Relaxed structures from a DFT study of Ag on Ru's site at the coherent twin boundary on (10-12) in Ru (P63/mmc)

They can include metastable forms and reference structures, such as a clean host or a free molecule. Learned potentials proposed many of the starting structures, and made any amorphous part.

A guest at one site (AgRu263), relaxed in r2SCAN:
264
Lattice="8.1128 -6.3332 0 8.1128 6.3332 0 0 0 34.8499" pbc="T T T"
Ru 2.705 -0.399 0.455
Ru 5.409 -0.398 0.457
Ru 8.114 -0.397 0.458
Ru 10.816 -0.397 0.458
Ru 13.521 -0.398 0.457
Ru 8.112 5.934 0.455
Ru 8.114 -4.151 0.973
Ru 10.816 -4.151 0.973
Ru 5.409 -4.145 0.975
Ru 5.409 2.188 0.975
Ru 8.113 2.186 0.977
Ru 10.817 2.186 0.977
Ru 4.055 -2.139 2.015
Ru 6.762 -2.139 2.012
Ru 9.465 -2.134 2.02
Ru 12.168 -2.139 2.012
Ru 6.762 4.195 2.015
Ru 9.465 4.192 2.013
Ru 1.352 0.46 2.56
Ru 4.054 0.453 2.551
Ru 6.761 0.456 2.556
Ru 9.465 0.457 2.562
Ru 12.169 0.456 2.556
Ru 14.876 0.453 2.551
Ru 5.406 -3.859 3.609
Ru 8.116 -3.86 3.613
Ru 10.814 -3.86 3.613
Ru 5.411 2.474 3.609
Ru 8.112 2.473 3.611
Ru 10.818 2.473 3.611
Ru 2.705 -1.271 4.104
Ru 5.409 -1.266 4.101
Ru 8.108 -1.274 4.103
Ru 10.822 -1.274 4.103
Ru 13.521 -1.266 4.101
Ru 8.112 5.062 4.104
Ru 1.352 0.718 5.185
Ru 4.055 0.722 5.185
Ru 6.763 0.72 5.185
Ru 9.465 0.71 5.208
Ru 12.167 0.72 5.185
Ru 14.875 0.722 5.185
Ru 4.053 -3.036 5.725
Ru 6.758 -3.038 5.705
Ru 9.465 -3.025 5.737
Ru 12.172 -3.038 5.705
Ru 6.764 3.297 5.725
Ru 9.465 3.299 5.716
Ru 8.086 -1.051 6.655
Ru 10.844 -1.051 6.655
Ru 2.703 -1.034 6.691
Ru 5.401 -1.039 6.675
Ru 13.529 -1.039 6.675
Ru 8.114 5.299 6.691
Ru 8.11 -4.658 7.325
Ru 2.707 1.675 7.325
Ru 5.403 1.704 7.33
Ru 8.083 1.726 7.306
Ru 10.847 1.726 7.306
Ru 13.527 1.704 7.33
Ru 9.465 -2.827 8.64
Ru 4.067 -2.739 8.64
Ru 6.786 -2.74 8.64
Ru 12.144 -2.74 8.64
Ru 1.352 -0.165 8.64
Ru 4.082 -0.159 8.64
Ru 6.706 -0.155 8.64
Ru 12.224 -0.155 8.64
Ru 14.848 -0.159 8.64
Ag 9.465 -0.125 8.64
Ru 6.75 3.594 8.64
Ru 9.465 3.594 8.64
Ru 5.403 1.704 9.949
Ru 13.527 1.704 9.949
Ru 8.11 -4.658 9.955
Ru 2.707 1.675 9.955
Ru 8.083 1.726 9.973
Ru 10.847 1.726 9.973
Ru 8.086 -1.051 10.624
Ru 10.844 -1.051 10.624
Ru 2.703 -1.034 10.588
Ru 5.401 -1.039 10.605
Ru 13.529 -1.039 10.605
Ru 8.114 5.299 10.588
Ru 9.465 -3.025 11.542
Ru 4.053 -3.036 11.554
Ru 6.758 -3.038 11.574
Ru 12.172 -3.038 11.574
Ru 6.764 3.297 11.554
Ru 9.465 3.299 11.563
Ru 1.352 0.718 12.095
Ru 4.055 0.722 12.094
Ru 6.763 0.72 12.094
Ru 9.465 0.71 12.071
Ru 12.167 0.72 12.094
Ru 14.875 0.722 12.094
Ru 2.705 -1.271 13.175
Ru 5.409 -1.266 13.178
Ru 8.108 -1.274 13.176
Ru 10.822 -1.274 13.176
Ru 13.521 -1.266 13.178
Ru 8.112 5.062 13.175
Ru 5.406 -3.859 13.67
Ru 8.116 -3.86 13.666
Ru 10.814 -3.86 13.666
Ru 5.411 2.474 13.67
Ru 8.112 2.473 13.669
Ru 10.818 2.473 13.669
Ru 1.352 0.46 14.719
Ru 4.054 0.453 14.729
Ru 6.761 0.456 14.723
Ru 9.465 0.457 14.718
Ru 12.169 0.456 14.723
Ru 14.876 0.453 14.729
Ru 4.055 -2.139 15.264
Ru 6.762 -2.139 15.267
Ru 9.465 -2.134 15.259
Ru 12.168 -2.139 15.267
Ru 6.762 4.195 15.264
Ru 9.465 4.192 15.266
Ru 8.114 -4.151 16.306
Ru 10.816 -4.151 16.306
Ru 5.409 -4.145 16.304
Ru 5.409 2.188 16.304
Ru 8.113 2.186 16.303
Ru 10.817 2.186 16.303
Ru 2.705 -0.399 16.824
Ru 5.409 -0.398 16.822
Ru 8.114 -0.397 16.821
Ru 10.816 -0.397 16.821
Ru 13.521 -0.398 16.822
Ru 8.112 5.934 16.824
Ru 4.056 -2.418 17.888
Ru 6.761 -2.416 17.888
Ru 9.465 -2.418 17.885
Ru 12.169 -2.416 17.888
Ru 6.761 3.915 17.888
Ru 9.465 3.92 17.884
Ru 6.761 -5.002 18.407
Ru 9.465 -5.002 18.407
Ru 4.056 1.331 18.407
Ru 6.761 1.333 18.406
Ru 9.465 1.332 18.407
Ru 12.169 1.333 18.406
Ru 2.704 -0.678 19.445
Ru 5.409 -0.676 19.444
Ru 8.113 -0.677 19.444
Ru 10.817 -0.677 19.444
Ru 13.521 -0.676 19.444
Ru 8.113 5.656 19.445
Ru 5.408 -3.27 19.985
Ru 8.113 -3.27 19.985
Ru 10.817 -3.27 19.985
Ru 5.409 3.063 19.985
Ru 8.113 3.063 19.985
Ru 10.817 3.063 19.985
Ru 1.352 1.044 21.042
Ru 4.057 1.046 21.042
Ru 6.761 1.044 21.042
Ru 9.465 1.045 21.042
Ru 12.169 1.044 21.042
Ru 14.873 1.046 21.042
Ru 4.056 -1.545 21.537
Ru 6.761 -1.544 21.536
Ru 9.465 -1.545 21.536
Ru 12.169 -1.544 21.536
Ru 6.761 4.789 21.537
Ru 9.465 4.789 21.536
Ru 5.409 -3.534 22.615
Ru 8.113 -3.534 22.615
Ru 10.817 -3.534 22.615
Ru 5.408 2.799 22.615
Ru 8.113 2.798 22.615
Ru 10.817 2.798 22.615
Ru 8.113 -6.116 23.146
Ru 2.704 0.217 23.146
Ru 5.409 0.218 23.146
Ru 8.112 0.218 23.146
Ru 10.818 0.218 23.146
Ru 13.521 0.218 23.146
Ru 4.057 -1.779 24.115
Ru 6.761 -1.78 24.115
Ru 9.465 -1.779 24.114
Ru 12.169 -1.78 24.115
Ru 6.761 4.554 24.115
Ru 9.465 4.553 24.115
Ru 6.761 -4.509 24.755
Ru 9.465 -4.51 24.756
Ru 4.056 1.824 24.755
Ru 6.761 1.823 24.756
Ru 9.465 1.825 24.755
Ru 12.169 1.823 24.756
Ru 5.408 -2.657 26.065
Ru 8.114 -2.657 26.065
Ru 10.816 -2.657 26.065
Ru 2.704 -0.068 26.065
Ru 5.408 -0.068 26.065
Ru 8.113 -0.068 26.065
Ru 10.817 -0.068 26.065
Ru 13.521 -0.068 26.065
Ru 5.409 3.676 26.065
Ru 8.112 3.676 26.065
Ru 10.818 3.676 26.065
Ru 8.113 6.265 26.065
Ru 6.761 -4.509 27.374
Ru 9.465 -4.51 27.373
Ru 4.056 1.824 27.374
Ru 6.761 1.823 27.373
Ru 9.465 1.825 27.374
Ru 12.169 1.823 27.373
Ru 4.057 -1.779 28.015
Ru 6.761 -1.78 28.014
Ru 9.465 -1.779 28.015
Ru 12.169 -1.78 28.014
Ru 6.761 4.554 28.015
Ru 9.465 4.553 28.014
Ru 8.113 -6.116 28.983
Ru 2.704 0.217 28.983
Ru 5.409 0.218 28.983
Ru 8.112 0.218 28.983
Ru 10.818 0.218 28.983
Ru 13.521 0.218 28.983
Ru 5.409 -3.534 29.514
Ru 8.113 -3.534 29.514
Ru 10.817 -3.534 29.514
Ru 5.408 2.799 29.514
Ru 8.113 2.798 29.514
Ru 10.817 2.798 29.514
Ru 4.056 -1.545 30.592
Ru 6.761 -1.544 30.594
Ru 9.465 -1.545 30.594
Ru 12.169 -1.544 30.594
Ru 6.761 4.789 30.592
Ru 9.465 4.789 30.593
Ru 1.352 1.044 31.087
Ru 4.057 1.046 31.087
Ru 6.761 1.044 31.087
Ru 9.465 1.045 31.087
Ru 12.169 1.044 31.087
Ru 14.873 1.046 31.087
Ru 5.408 -3.27 32.144
Ru 8.113 -3.27 32.144
Ru 10.817 -3.27 32.144
Ru 5.409 3.063 32.144
Ru 8.113 3.063 32.144
Ru 10.817 3.063 32.144
Ru 2.704 -0.678 32.684
Ru 5.409 -0.676 32.685
Ru 8.113 -0.677 32.685
Ru 10.817 -0.677 32.685
Ru 13.521 -0.676 32.685
Ru 8.113 5.656 32.684
Ru 6.761 -5.002 33.722
Ru 9.465 -5.002 33.723
Ru 4.056 1.331 33.722
Ru 6.761 1.333 33.723
Ru 9.465 1.332 33.722
Ru 12.169 1.333 33.723
Ru 4.056 -2.418 34.241
Ru 6.761 -2.416 34.241
Ru 9.465 -2.418 34.244
Ru 12.169 -2.416 34.241
Ru 6.761 3.915 34.241
Ru 9.465 3.92 34.245

A guest at one site (AgRu263), relaxed in r2SCAN:
264
Lattice="8.1128 -6.3332 0 8.1128 6.3332 0 0 0 34.8499" pbc="T T T"
Ru 2.704 -0.401 0.45
Ru 5.408 -0.396 0.454
Ru 8.111 -0.396 0.455
Ru 10.819 -0.396 0.455
Ru 13.522 -0.396 0.454
Ru 8.113 5.932 0.45
Ru 5.409 -4.145 0.975
Ru 8.113 -4.148 0.969
Ru 10.817 -4.148 0.969
Ru 5.408 2.188 0.975
Ru 8.112 2.184 0.97
Ru 10.818 2.184 0.97
Ru 4.056 -2.139 2.01
Ru 6.759 -2.137 2.009
Ru 9.465 -2.137 2.008
Ru 12.171 -2.137 2.009
Ru 6.761 4.194 2.01
Ru 9.465 4.199 2.015
Ru 1.352 0.456 2.55
Ru 4.058 0.459 2.555
Ru 6.759 0.456 2.553
Ru 9.465 0.459 2.552
Ru 12.171 0.456 2.553
Ru 14.872 0.459 2.555
Ru 5.411 -3.858 3.61
Ru 8.111 -3.862 3.599
Ru 10.819 -3.862 3.599
Ru 5.406 2.475 3.61
Ru 8.112 2.475 3.605
Ru 10.818 2.475 3.605
Ru 2.707 -1.271 4.102
Ru 5.41 -1.269 4.105
Ru 8.112 -1.272 4.095
Ru 10.818 -1.272 4.095
Ru 13.52 -1.269 4.105
Ru 8.11 5.062 4.102
Ru 1.352 0.725 5.178
Ru 4.062 0.724 5.181
Ru 6.767 0.716 5.187
Ru 9.465 0.726 5.18
Ru 12.163 0.716 5.187
Ru 14.868 0.724 5.181
Ru 4.059 -3.034 5.712
Ru 6.768 -3.03 5.721
Ru 9.465 -3.041 5.675
Ru 12.162 -3.03 5.721
Ru 6.758 3.299 5.712
Ru 9.465 3.312 5.718
Ru 2.704 -1.039 6.685
Ru 5.414 -1.041 6.688
Ru 8.112 -1.009 6.668
Ru 10.818 -1.009 6.668
Ru 13.516 -1.041 6.688
Ru 8.113 5.295 6.685
Ru 8.091 -4.71 7.268
Ru 2.726 1.623 7.268
Ru 5.408 1.691 7.328
Ru 8.11 1.707 7.328
Ru 10.82 1.707 7.328
Ru 13.522 1.691 7.328
Ru 4.07 -2.756 8.64
Ru 6.719 -2.744 8.64
Ag 9.465 -2.726 8.64
Ru 12.211 -2.744 8.64
Ru 1.352 -0.16 8.64
Ru 4.062 -0.171 8.64
Ru 6.769 -0.158 8.64
Ru 12.161 -0.158 8.64
Ru 14.867 -0.171 8.64
Ru 9.465 -0.112 8.64
Ru 6.747 3.577 8.64
Ru 9.465 3.594 8.64
Ru 8.091 -4.71 10.011
Ru 2.726 1.623 10.011
Ru 5.408 1.691 9.951
Ru 8.11 1.707 9.951
Ru 10.82 1.707 9.951
Ru 13.522 1.691 9.951
Ru 2.704 -1.039 10.594
Ru 5.414 -1.041 10.591
Ru 8.112 -1.009 10.611
Ru 10.818 -1.009 10.611
Ru 13.516 -1.041 10.591
Ru 8.113 5.295 10.594
Ru 4.059 -3.034 11.567
Ru 6.768 -3.03 11.558
Ru 9.465 -3.041 11.604
Ru 12.162 -3.03 11.558
Ru 6.758 3.299 11.567
Ru 9.465 3.312 11.561
Ru 1.352 0.725 12.101
Ru 4.062 0.724 12.098
Ru 6.767 0.716 12.092
Ru 9.465 0.726 12.099
Ru 12.163 0.716 12.092
Ru 14.868 0.724 12.098
Ru 2.707 -1.271 13.177
Ru 5.41 -1.269 13.174
Ru 8.112 -1.272 13.184
Ru 10.818 -1.272 13.184
Ru 13.52 -1.269 13.174
Ru 8.11 5.062 13.177
Ru 5.411 -3.858 13.669
Ru 8.111 -3.862 13.681
Ru 10.819 -3.862 13.681
Ru 5.406 2.475 13.669
Ru 8.112 2.475 13.674
Ru 10.818 2.475 13.674
Ru 1.352 0.456 14.729
Ru 4.058 0.459 14.724
Ru 6.759 0.456 14.726
Ru 9.465 0.459 14.727
Ru 12.171 0.456 14.726
Ru 14.872 0.459 14.724
Ru 4.056 -2.139 15.27
Ru 6.759 -2.137 15.27
Ru 9.465 -2.137 15.271
Ru 12.171 -2.137 15.27
Ru 6.761 4.194 15.27
Ru 9.465 4.199 15.264
Ru 5.409 -4.145 16.304
Ru 8.113 -4.148 16.31
Ru 10.817 -4.148 16.31
Ru 5.408 2.188 16.304
Ru 8.112 2.184 16.309
Ru 10.818 2.184 16.309
Ru 2.704 -0.401 16.829
Ru 5.408 -0.396 16.825
Ru 8.111 -0.396 16.824
Ru 10.819 -0.396 16.824
Ru 13.522 -0.396 16.825
Ru 8.113 5.932 16.829
Ru 4.057 -2.415 17.889
Ru 6.761 -2.417 17.893
Ru 9.465 -2.416 17.891
Ru 12.169 -2.417 17.893
Ru 6.76 3.918 17.889
Ru 9.465 3.917 17.89
Ru 6.76 -5.001 18.41
Ru 9.465 -5.002 18.411
Ru 4.057 1.332 18.41
Ru 6.76 1.333 18.409
Ru 9.465 1.336 18.406
Ru 12.17 1.333 18.409
Ru 2.705 -0.677 19.448
Ru 5.409 -0.677 19.448
Ru 8.113 -0.677 19.448
Ru 10.817 -0.677 19.448
Ru 13.521 -0.677 19.448
Ru 8.112 5.656 19.448
Ru 5.409 -3.27 19.988
Ru 8.113 -3.27 19.988
Ru 10.817 -3.27 19.988
Ru 5.408 3.063 19.988
Ru 8.113 3.063 19.987
Ru 10.817 3.063 19.987
Ru 1.352 1.046 21.044
Ru 4.057 1.044 21.045
Ru 6.761 1.045 21.043
Ru 9.465 1.045 21.044
Ru 12.169 1.045 21.043
Ru 14.873 1.044 21.045
Ru 4.057 -1.544 21.538
Ru 6.761 -1.545 21.538
Ru 9.465 -1.544 21.538
Ru 12.169 -1.545 21.538
Ru 6.76 4.789 21.538
Ru 9.465 4.789 21.538
Ru 5.409 -3.534 22.617
Ru 8.113 -3.534 22.617
Ru 10.817 -3.534 22.617
Ru 5.409 2.799 22.617
Ru 8.113 2.798 22.616
Ru 10.817 2.798 22.616
Ru 8.113 -6.116 23.148
Ru 2.704 0.217 23.148
Ru 5.409 0.218 23.148
Ru 8.113 0.217 23.148
Ru 10.817 0.217 23.148
Ru 13.521 0.218 23.148
Ru 4.056 -1.78 24.116
Ru 6.761 -1.779 24.115
Ru 9.465 -1.779 24.116
Ru 12.169 -1.779 24.115
Ru 6.761 4.553 24.116
Ru 9.465 4.554 24.116
Ru 6.761 -4.51 24.756
Ru 9.465 -4.509 24.755
Ru 4.057 1.823 24.756
Ru 6.761 1.825 24.755
Ru 9.465 1.823 24.756
Ru 12.169 1.825 24.755
Ru 5.409 -2.658 26.065
Ru 8.112 -2.658 26.065
Ru 10.818 -2.658 26.065
Ru 2.704 -0.069 26.065
Ru 5.409 -0.068 26.065
Ru 8.113 -0.069 26.065
Ru 10.817 -0.069 26.065
Ru 13.521 -0.068 26.065
Ru 5.408 3.676 26.065
Ru 8.113 3.676 26.065
Ru 10.817 3.676 26.065
Ru 8.113 6.264 26.065
Ru 6.761 -4.51 27.373
Ru 9.465 -4.509 27.374
Ru 4.057 1.823 27.373
Ru 6.761 1.825 27.374
Ru 9.465 1.823 27.373
Ru 12.169 1.825 27.374
Ru 4.056 -1.78 28.013
Ru 6.761 -1.779 28.014
Ru 9.465 -1.779 28.013
Ru 12.169 -1.779 28.014
Ru 6.761 4.553 28.013
Ru 9.465 4.554 28.014
Ru 8.113 -6.116 28.981
Ru 2.704 0.217 28.981
Ru 5.409 0.218 28.981
Ru 8.113 0.217 28.981
Ru 10.817 0.217 28.981
Ru 13.521 0.218 28.981
Ru 5.409 -3.534 29.512
Ru 8.113 -3.534 29.513
Ru 10.817 -3.534 29.513
Ru 5.409 2.799 29.512
Ru 8.113 2.798 29.513
Ru 10.817 2.798 29.513
Ru 4.057 -1.544 30.591
Ru 6.761 -1.545 30.591
Ru 9.465 -1.544 30.591
Ru 12.169 -1.545 30.591
Ru 6.76 4.789 30.591
Ru 9.465 4.789 30.591
Ru 1.352 1.046 31.085
Ru 4.057 1.044 31.084
Ru 6.761 1.045 31.086
Ru 9.465 1.045 31.085
Ru 12.169 1.045 31.086
Ru 14.873 1.044 31.084
Ru 5.409 -3.27 32.141
Ru 8.113 -3.27 32.141
Ru 10.817 -3.27 32.141
Ru 5.408 3.063 32.141
Ru 8.113 3.063 32.143
Ru 10.817 3.063 32.143
Ru 2.705 -0.677 32.681
Ru 5.409 -0.677 32.681
Ru 8.113 -0.677 32.681
Ru 10.817 -0.677 32.681
Ru 13.521 -0.677 32.681
Ru 8.112 5.656 32.681
Ru 6.76 -5.001 33.719
Ru 9.465 -5.002 33.718
Ru 4.057 1.332 33.719
Ru 6.76 1.333 33.72
Ru 9.465 1.336 33.723
Ru 12.17 1.333 33.72
Ru 4.057 -2.415 34.24
Ru 6.761 -2.417 34.237
Ru 9.465 -2.416 34.238
Ru 12.169 -2.417 34.237
Ru 6.76 3.918 34.24
Ru 9.465 3.917 34.239

A guest at one site (AgRu263), relaxed in r2SCAN:
264
Lattice="8.1128 -6.3332 0 8.1128 6.3332 0 0 0 34.8499" pbc="T T T"
Ru 2.704 -0.41 0.452
Ru 5.408 -0.407 0.457
Ru 8.113 -0.408 0.455
Ru 10.818 -0.407 0.457
Ru 13.522 -0.41 0.452
Ru 8.113 5.928 0.457
Ru 5.408 -4.158 0.97
Ru 8.113 -4.156 0.97
Ru 10.817 -4.158 0.97
Ru 5.41 2.174 0.971
Ru 8.113 2.178 0.978
Ru 10.815 2.174 0.971
Ru 6.762 -2.15 2.01
Ru 9.464 -2.15 2.01
Ru 4.059 -2.149 2.007
Ru 12.167 -2.149 2.007
Ru 6.761 4.185 2.01
Ru 9.464 4.185 2.01
Ru 1.354 0.445 2.548
Ru 14.871 0.445 2.548
Ru 6.758 0.443 2.551
Ru 9.467 0.443 2.551
Ru 4.058 0.45 2.551
Ru 12.168 0.45 2.551
Ru 5.401 -3.874 3.595
Ru 8.113 -3.875 3.598
Ru 10.825 -3.874 3.595
Ru 5.413 2.465 3.613
Ru 8.113 2.457 3.611
Ru 10.812 2.465 3.613
Ru 2.708 -1.282 4.098
Ru 5.413 -1.29 4.119
Ru 8.113 -1.278 4.108
Ru 10.813 -1.29 4.119
Ru 13.517 -1.282 4.098
Ru 8.113 5.044 4.111
Ru 1.361 0.682 5.158
Ru 4.06 0.708 5.183
Ru 6.762 0.706 5.194
Ru 9.464 0.706 5.194
Ru 12.166 0.708 5.183
Ru 14.865 0.682 5.158
Ru 4.056 -3.036 5.706
Ru 6.729 -3.024 5.657
Ru 9.497 -3.024 5.657
Ru 12.169 -3.036 5.706
Ru 6.762 3.286 5.707
Ru 9.464 3.286 5.707
Ru 8.113 -1.072 6.693
Ru 2.701 -1.035 6.677
Ru 5.416 -1.049 6.704
Ru 10.81 -1.049 6.704
Ru 13.525 -1.035 6.677
Ru 8.113 5.254 6.685
Ag 8.113 -4.585 7.319
Ru 2.755 1.712 7.331
Ru 5.391 1.702 7.335
Ru 8.113 1.71 7.343
Ru 10.835 1.702 7.335
Ru 13.47 1.712 7.331
Ru 1.377 -0.156 8.641
Ru 4.044 -0.158 8.636
Ru 12.181 -0.158 8.636
Ru 14.849 -0.156 8.641
Ru 6.775 -0.127 8.638
Ru 9.451 -0.127 8.638
Ru 4.052 -2.747 8.653
Ru 12.174 -2.747 8.653
Ru 6.758 3.584 8.651
Ru 9.468 3.584 8.651
Ru 6.739 -2.665 8.772
Ru 9.487 -2.665 8.772
Ru 8.113 -4.705 10.038
Ru 2.704 1.699 9.956
Ru 5.406 1.692 9.963
Ru 8.113 1.709 9.957
Ru 10.82 1.692 9.963
Ru 13.522 1.699 9.956
Ru 2.702 -1.025 10.594
Ru 5.42 -1.023 10.585
Ru 8.113 -1.022 10.595
Ru 10.805 -1.023 10.585
Ru 13.523 -1.025 10.594
Ru 8.113 5.315 10.582
Ru 4.057 -3.021 11.564
Ru 6.76 -3.02 11.563
Ru 9.466 -3.02 11.563
Ru 12.168 -3.021 11.564
Ru 6.759 3.314 11.561
Ru 9.467 3.314 11.561
Ru 1.355 0.726 12.112
Ru 4.05 0.734 12.098
Ru 6.757 0.735 12.102
Ru 9.468 0.735 12.102
Ru 12.176 0.734 12.098
Ru 14.87 0.726 12.112
Ru 2.706 -1.26 13.172
Ru 5.407 -1.261 13.167
Ru 8.113 -1.259 13.172
Ru 10.818 -1.261 13.167
Ru 13.52 -1.26 13.172
Ru 8.113 5.066 13.175
Ru 5.408 -3.85 13.671
Ru 10.818 -3.85 13.671
Ru 8.113 -3.849 13.672
Ru 5.41 2.479 13.669
Ru 8.113 2.486 13.663
Ru 10.816 2.479 13.669
Ru 1.352 0.462 14.73
Ru 4.057 0.461 14.727
Ru 6.76 0.462 14.726
Ru 9.465 0.462 14.726
Ru 12.169 0.461 14.727
Ru 14.873 0.462 14.73
Ru 4.057 -2.129 15.266
Ru 6.759 -2.132 15.266
Ru 9.466 -2.132 15.266
Ru 12.169 -2.129 15.266
Ru 6.762 4.201 15.268
Ru 9.464 4.201 15.268
Ru 5.409 -4.139 16.304
Ru 8.113 -4.139 16.304
Ru 10.817 -4.139 16.304
Ru 5.408 2.195 16.301
Ru 8.113 2.191 16.307
Ru 10.818 2.195 16.301
Ru 2.705 -0.391 16.822
Ru 5.409 -0.391 16.822
Ru 8.113 -0.387 16.82
Ru 10.817 -0.391 16.822
Ru 13.521 -0.391 16.822
Ru 8.113 5.941 16.825
Ru 4.056 -2.413 17.89
Ru 6.761 -2.412 17.887
Ru 9.465 -2.412 17.887
Ru 12.169 -2.413 17.89
Ru 6.76 3.922 17.888
Ru 9.465 3.922 17.888
Ru 6.761 -4.996 18.408
Ru 9.465 -4.996 18.408
Ru 4.057 1.337 18.408
Ru 6.761 1.336 18.407
Ru 9.465 1.336 18.407
Ru 12.169 1.337 18.408
Ru 2.704 -0.672 19.445
Ru 5.409 -0.672 19.444
Ru 8.113 -0.672 19.446
Ru 10.817 -0.672 19.444
Ru 13.521 -0.672 19.445
Ru 8.113 5.662 19.445
Ru 5.409 -3.266 19.985
Ru 8.113 -3.264 19.984
Ru 10.817 -3.266 19.985
Ru 5.408 3.068 19.985
Ru 8.113 3.068 19.985
Ru 10.818 3.068 19.985
Ru 1.352 1.048 21.042
Ru 4.056 1.049 21.042
Ru 6.761 1.048 21.041
Ru 9.465 1.048 21.041
Ru 12.169 1.049 21.042
Ru 14.874 1.048 21.042
Ru 4.057 -1.541 21.536
Ru 6.76 -1.542 21.536
Ru 9.465 -1.542 21.536
Ru 12.169 -1.541 21.536
Ru 6.761 4.792 21.536
Ru 9.465 4.792 21.536
Ru 5.409 -3.531 22.614
Ru 8.113 -3.531 22.615
Ru 10.817 -3.531 22.614
Ru 5.408 2.802 22.615
Ru 8.113 2.802 22.614
Ru 10.817 2.802 22.615
Ru 8.113 -6.113 23.144
Ru 2.704 0.22 23.146
Ru 5.409 0.221 23.144
Ru 8.113 0.22 23.145
Ru 10.817 0.221 23.144
Ru 13.522 0.22 23.146
Ru 4.057 -1.777 24.114
Ru 6.76 -1.778 24.114
Ru 9.465 -1.778 24.114
Ru 12.169 -1.777 24.114
Ru 6.761 4.556 24.114
Ru 9.465 4.556 24.114
Ru 6.761 -4.51 24.755
Ru 9.465 -4.51 24.755
Ru 4.056 1.823 24.755
Ru 6.761 1.823 24.755
Ru 9.465 1.823 24.755
Ru 12.169 1.823 24.755
Ru 5.408 -2.658 26.062
Ru 8.113 -2.658 26.062
Ru 10.817 -2.658 26.062
Ru 2.704 -0.07 26.062
Ru 5.408 -0.069 26.065
Ru 8.113 -0.069 26.062
Ru 10.817 -0.069 26.065
Ru 13.521 -0.07 26.062
Ru 5.409 3.674 26.062
Ru 8.113 3.675 26.062
Ru 10.817 3.674 26.062
Ru 8.113 6.264 26.065
Ru 6.76 -4.51 27.372
Ru 9.465 -4.51 27.372
Ru 4.056 1.821 27.372
Ru 6.761 1.822 27.372
Ru 9.465 1.822 27.372
Ru 12.17 1.821 27.372
Ru 4.056 -1.785 28.012
Ru 6.761 -1.785 28.012
Ru 9.465 -1.785 28.012
Ru 12.169 -1.785 28.012
Ru 6.761 4.549 28.013
Ru 9.465 4.549 28.013
Ru 8.113 -6.121 28.979
Ru 2.704 0.213 28.98
Ru 5.409 0.212 28.979
Ru 8.113 0.213 28.981
Ru 10.817 0.212 28.979
Ru 13.521 0.213 28.98
Ru 5.409 -3.541 29.511
Ru 8.113 -3.54 29.511
Ru 10.817 -3.541 29.511
Ru 5.408 2.794 29.512
Ru 8.113 2.792 29.511
Ru 10.817 2.794 29.512
Ru 4.057 -1.551 30.59
Ru 6.761 -1.551 30.59
Ru 9.465 -1.551 30.59
Ru 12.169 -1.551 30.59
Ru 6.761 4.782 30.59
Ru 9.465 4.782 30.59
Ru 1.352 1.037 31.084
Ru 4.056 1.038 31.084
Ru 6.761 1.037 31.084
Ru 9.465 1.037 31.084
Ru 12.169 1.038 31.084
Ru 14.873 1.037 31.084
Ru 5.409 -3.276 32.142
Ru 8.113 -3.277 32.14
Ru 10.817 -3.276 32.142
Ru 5.408 3.056 32.141
Ru 8.113 3.056 32.141
Ru 10.817 3.056 32.141
Ru 2.704 -0.684 32.681
Ru 5.409 -0.685 32.682
Ru 8.113 -0.68 32.684
Ru 10.817 -0.685 32.682
Ru 13.522 -0.684 32.681
Ru 8.113 5.649 32.682
Ru 6.761 -5.01 33.717
Ru 9.465 -5.01 33.717
Ru 4.057 1.323 33.718
Ru 6.761 1.322 33.718
Ru 9.465 1.322 33.718
Ru 12.169 1.323 33.718
Ru 4.056 -2.426 34.236
Ru 6.76 -2.426 34.238
Ru 9.465 -2.426 34.238
Ru 12.17 -2.426 34.236
Ru 6.761 3.904 34.237
Ru 9.464 3.904 34.237
